Relaxed structures from a DFT study of the aqueous equilibrium [TiF4(H2O)2]⁻ + F⁻ ⇌ [TiF5(H2O)]²⁻ + H2O

They can include metastable forms and fragments. Learned potentials proposed many of the starting structures.

A dissolved species (5 F, 2 H, 1 O and 1 Ti atoms, charge -2, doublet), relaxed in B3LYP-D4 in a continuum of water:
9
pbc="F F F"
Ti -0.515 0.234 0.409
F -1.702 -1.133 -0.467
F -2.023 1.056 1.377
F -0.693 1.363 -1.143
F -0.103 -1.026 1.806
F 0.808 1.53 1.189
O 1.246 -0.723 -0.702
H 1.961 -0.113 -0.944
H 1.02 -1.188 -1.524

A dissolved species (5 F and 1 Ti atoms, charge -2, doublet), relaxed in B3LYP-D4 in a continuum of water:
6
pbc="F F F"
Ti -0.042 0.042 -0.02
F -0.159 -1.868 0.134
F 0.619 -0.136 -1.898
F -0.732 0.25 1.845
F 1.72 0.52 0.566
F -1.406 1.191 -0.628

A dissolved species (5 F, 2 H, 1 O and 1 Ti atoms, charge -2, doublet), relaxed in B3LYP-D4 in a continuum of water:
9
pbc="F F F"
Ti -0.125 -0.616 0.3
F -1.49 0.105 1.452
F 1.266 -1.042 -0.966
F 1.267 -0.137 1.667
F -0.287 -2.455 0.984
F -1.505 -0.935 -1.128
O 0.063 1.524 -0.496
H 0.934 1.934 -0.369
H -0.125 1.621 -1.444

A dissolved species (5 F and 1 Ti atoms, charge -2, doublet), relaxed in B3LYP-D4 in a continuum of water:
6
pbc="F F F"
Ti -0.008 -0.032 0.053
F -0.365 1.664 1.052
F -1.654 0.17 -0.902
F 0.333 -0.899 1.691
F 1.344 0.85 -0.993
F 0.349 -1.753 -0.901

A dissolved species (5 F, 2 H, 1 O and 1 Ti atoms, charge -2, doublet), relaxed in B3LYP-D4 in a continuum of water:
9
pbc="F F F"
Ti -0.557 -0.377 0.18
F 0.906 -1.54 0.658
F -1.794 0.99 -0.381
F -1.954 -1.658 0.722
F -0.487 0.459 2.008
F -0.499 -1.092 -1.699
O 1.072 1.107 -0.451
H 1.76 1.26 0.216
H 1.553 0.85 -1.254

A dissolved species with 12 outer waters (5 F, 26 H, 13 O and 1 Ti atoms, charge -2, doublet), relaxed in B3LYP-D4 in a continuum of water:
45
pbc="F F F"
Ti 1.465 -0.677 0.621
F 1.152 -2.639 0.822
F 0.473 -0.684 -1.152
F 2.347 -0.552 2.402
F 3.113 -0.889 -0.294
F -0.265 -0.33 1.549
O 1.674 1.49 0.462
H 0.957 1.985 -0.017
H 1.796 1.912 1.343
O -0.587 -1.275 4.111
H -0.037 -0.729 4.693
H -0.447 -0.898 3.217
O 1.96 1.98 3.186
H 0.983 2.046 3.256
H 2.133 1.016 3.064
O 0.771 -3.64 3.311
H 0.959 -3.324 2.399
H 0.301 -2.88 3.714
O -1.298 -3.549 0.051
H -1.89 -2.82 0.325
H -0.403 -3.233 0.305
O -0.217 2.679 -1.079
H -0.979 2.067 -1.002
H 0.255 2.328 -1.871
O -1.938 0.418 -1.298
H -2.457 -0.032 -0.6
H -1.059 -0.035 -1.259
O -2.705 -1.186 0.862
H -1.852 -0.862 1.231
H -3.346 -1.12 1.585
O -0.838 2.008 2.837
H -1.399 1.742 3.581
H -0.708 1.185 2.319
O -2.779 0.268 -3.876
H -3.433 0.972 -4.003
H -2.526 0.322 -2.917
O 1.135 1.17 -2.973
H 0.898 0.428 -2.368
H 0.62 1.01 -3.8
O -0.429 0.721 -5.21
H -0.524 1.529 -5.737
H -1.312 0.591 -4.778
O 3.839 0.583 -2.503
H 2.944 0.855 -2.801
H 3.652 0.046 -1.706

A dissolved species with 12 outer waters (5 F, 26 H, 13 O and 1 Ti atoms, charge -2, doublet), relaxed in B3LYP-D4 in a continuum of water:
45
pbc="F F F"
Ti -0.099 -0.393 0.737
F -0.431 -2.293 1.115
F -0.984 -0.57 -1.066
F 0.818 -0.151 2.527
F 1.637 -0.726 -0.058
F -1.791 0.133 1.512
O 0.314 1.768 0.385
H 0.329 2.11 -0.558
H 1.158 2.023 0.826
O -3.412 2.105 0.529
H -2.94 1.332 0.904
H -2.824 2.852 0.782
O 2.083 -1.047 -2.741
H 2.03 -0.838 -1.784
H 1.316 -1.657 -2.861
O 2.443 1.908 2.115
H 2.341 2.592 2.794
H 1.921 1.136 2.442
O 0.593 -1.977 4.446
H 0.98 -1.576 5.237
H 0.688 -1.289 3.744
O 1.549 1.341 -3.921
H 1.73 0.446 -3.528
H 1.039 1.164 -4.726
O 0.039 2.716 -2.072
H -0.879 2.358 -2.15
H 0.565 2.226 -2.75
O 0.574 -4.181 -0.469
H 1.522 -3.944 -0.372
H 0.133 -3.545 0.145
O -2.425 1.454 -2.017
H -2.855 1.768 -1.188
H -1.937 0.649 -1.722
O -0.218 -2.6 -2.64
H -0.592 -1.863 -2.101
H 0.068 -3.251 -1.957
O -3.497 -1.572 2.76
H -2.882 -0.952 2.312
H -4.265 -1.028 2.99
O 3.101 -3.018 0.035
H 3.692 -2.976 -0.732
H 2.633 -2.154 0.036
O -1.358 3.832 1.306
H -1.163 4.571 0.71
H -0.74 3.118 1.027
